Relaxed structures from a DFT study of S at the Σ13 (510)[001] symmetric tilt grain boundary in fcc Cu

They can include metastable forms and reference structures, such as a clean host or a free molecule. Learned potentials proposed many of the starting structures, and made any amorphous part.

A bicrystal and its third vector (Cu203S), relaxed in r2SCAN:
204
Lattice="10.727 0 0.0001 0 9.1162 -0.0083 0.0002 -0.0221 24.3528" pbc="T T T"
Cu 2.687 0.597 0.003
Cu 6.262 0.597 0.003
Cu 9.838 0.597 0.003
Cu 4.472 4.283 -0.005
Cu 8.052 4.283 -0.004
Cu 2.687 6.122 0.004
Cu 6.262 6.122 0.003
Cu 9.838 6.122 0.005
Cu 0.899 7.955 0.002
Cu 4.474 7.957 0.005
Cu 8.051 7.957 0.004
Cu 2.683 2.717 1.154
Cu 6.262 2.713 1.157
Cu 9.842 2.717 1.154
Cu 0.899 0.91 1.521
Cu 4.475 0.913 1.521
Cu 8.05 0.913 1.521
Cu 2.685 8.119 1.777
Cu 6.263 8.118 1.778
Cu 9.84 8.119 1.777
Cu 0.899 6.392 1.908
Cu 4.474 6.393 1.909
Cu 8.051 6.393 1.909
Cu 2.687 4.806 2.253
Cu 6.262 4.805 2.251
Cu 9.838 4.806 2.254
Cu 0.899 3.074 2.755
Cu 4.473 3.077 2.751
Cu 8.051 3.077 2.751
Cu 2.687 1.215 3.158
Cu 6.262 1.214 3.16
Cu 9.837 1.215 3.158
Cu 0.899 8.517 3.495
Cu 4.474 8.515 3.495
Cu 8.051 8.515 3.495
Cu 2.686 6.786 3.819
Cu 6.262 6.786 3.823
Cu 9.838 6.786 3.819
Cu 0.899 5.115 4.126
Cu 4.478 5.116 4.124
Cu 8.047 5.116 4.125
Cu 2.686 3.384 4.458
Cu 6.262 3.382 4.456
Cu 9.838 3.383 4.459
Cu 0.899 1.587 4.841
Cu 4.474 1.59 4.836
Cu 8.05 1.59 4.836
Cu 2.686 8.919 5.222
Cu 6.262 8.918 5.221
Cu 9.838 8.919 5.222
Cu 0.899 7.171 5.599
Cu 4.471 7.162 5.607
Cu 8.054 7.162 5.607
Cu 2.689 5.423 5.935
Cu 9.836 5.423 5.935
Cu 6.262 5.422 5.95
Cu 0.899 3.692 6.238
Cu 4.473 3.694 6.235
Cu 8.051 3.694 6.235
Cu 2.688 1.966 6.569
Cu 6.262 1.961 6.565
Cu 9.836 1.967 6.569
Cu 0.899 0.219 6.949
Cu 4.474 0.208 6.942
Cu 8.051 0.208 6.942
Cu 2.681 7.536 7.334
Cu 6.262 7.531 7.32
Cu 9.843 7.535 7.335
Cu 0.899 5.741 7.68
Cu 4.456 5.731 7.722
Cu 8.068 5.731 7.722
Cu 2.685 4.007 8.068
Cu 6.262 3.995 8.052
Cu 9.839 4.007 8.069
Cu 4.474 2.333 8.36
Cu 8.05 2.333 8.36
Cu 0.899 2.355 8.376
Cu 2.689 0.621 8.671
Cu 6.262 0.599 8.663
Cu 9.834 0.621 8.672
Cu 4.48 7.895 8.999
Cu 8.044 7.895 8.999
Cu 0.899 7.96 9.001
Cu 6.261 6.043 9.385
Cu 2.693 6.054 9.444
Cu 9.83 6.054 9.445
Cu 4.491 4.301 9.936
Cu 8.032 4.301 9.937
Cu 0.899 4.308 9.958
Cu 2.7 2.73 10.303
Cu 6.261 2.689 10.263
Cu 9.824 2.731 10.303
Cu 0.898 1.029 10.415
Cu 4.478 0.979 10.398
Cu 8.046 0.979 10.398
Cu 6.262 8.207 10.631
Cu 2.729 8.252 10.634
Cu 9.795 8.252 10.634
S 0.897 6.42 10.938
Cu 4.534 6.385 11.03
Cu 7.988 6.386 11.03
Cu 2.7 1.127 12.19
Cu 6.262 1.112 12.187
Cu 9.824 1.128 12.19
Cu 0.899 2.934 12.215
Cu 4.524 2.913 12.186
Cu 7.999 2.912 12.187
Cu 6.262 4.788 12.232
Cu 0.899 8.499 12.154
Cu 4.493 8.488 12.184
Cu 8.031 8.488 12.184
Cu 2.82 4.665 12.425
Cu 9.705 4.666 12.42
Cu 0.899 6.32 13.205
Cu 4.495 6.377 13.351
Cu 8.029 6.377 13.351
Cu 2.693 8.167 13.693
Cu 6.262 8.165 13.727
Cu 9.831 8.168 13.693
Cu 0.898 0.928 13.959
Cu 4.481 0.941 13.978
Cu 8.043 0.941 13.977
Cu 2.694 2.658 14.12
Cu 6.262 2.66 14.116
Cu 9.831 2.659 14.119
Cu 0.899 4.264 14.431
Cu 4.488 4.269 14.445
Cu 8.037 4.269 14.444
Cu 2.665 5.987 14.896
Cu 9.859 5.986 14.896
Cu 6.262 6.002 14.962
Cu 0.899 7.822 15.3
Cu 4.466 7.853 15.357
Cu 8.059 7.853 15.356
Cu 2.683 0.545 15.683
Cu 6.262 0.547 15.702
Cu 9.841 0.545 15.683
Cu 0.899 2.275 16.002
Cu 4.473 2.282 16.013
Cu 8.051 2.282 16.013
Cu 2.683 3.956 16.313
Cu 6.262 3.955 16.314
Cu 9.841 3.956 16.313
Cu 0.899 5.683 16.646
Cu 4.46 5.686 16.645
Cu 8.065 5.686 16.645
Cu 2.675 7.469 17.014
Cu 6.262 7.478 17.031
Cu 9.85 7.469 17.013
Cu 0.898 0.135 17.395
Cu 4.469 0.148 17.415
Cu 8.056 0.148 17.415
Cu 2.684 1.902 17.79
Cu 6.262 1.907 17.796
Cu 9.84 1.902 17.79
Cu 0.899 3.641 18.118
Cu 4.474 3.644 18.127
Cu 8.05 3.644 18.127
Cu 2.683 5.371 18.426
Cu 6.262 5.372 18.42
Cu 9.842 5.371 18.425
Cu 0.899 7.107 18.757
Cu 4.47 7.108 18.752
Cu 8.055 7.108 18.752
Cu 2.682 8.858 19.129
Cu 6.262 8.863 19.133
Cu 9.843 8.858 19.129
Cu 0.899 1.53 19.511
Cu 4.473 1.534 19.518
Cu 8.052 1.533 19.518
Cu 2.685 3.329 19.898
Cu 6.263 3.33 19.9
Cu 9.84 3.329 19.898
Cu 0.899 5.061 20.239
Cu 4.472 5.066 20.239
Cu 8.053 5.066 20.239
Cu 2.687 6.734 20.544
Cu 6.262 6.734 20.539
Cu 9.839 6.734 20.543
Cu 0.899 8.461 20.862
Cu 4.473 8.462 20.86
Cu 8.052 8.461 20.86
Cu 2.687 1.156 21.192
Cu 6.263 1.16 21.194
Cu 9.838 1.156 21.192
Cu 0.899 3.02 21.603
Cu 4.476 3.023 21.601
Cu 8.049 3.023 21.601
Cu 2.686 4.754 22.11
Cu 6.263 4.754 22.104
Cu 9.839 4.754 22.11
Cu 0.899 6.345 22.449
Cu 4.475 6.344 22.454
Cu 8.051 6.344 22.454
Cu 2.687 8.07 22.584
Cu 6.263 8.069 22.582
Cu 9.838 8.07 22.584
Cu 0.899 0.857 22.834
Cu 4.476 0.858 22.833
Cu 8.05 0.858 22.833
Cu 2.691 2.658 23.193
Cu 6.263 2.661 23.196
Cu 9.835 2.658 23.193
Cu 0.899 4.261 24.326
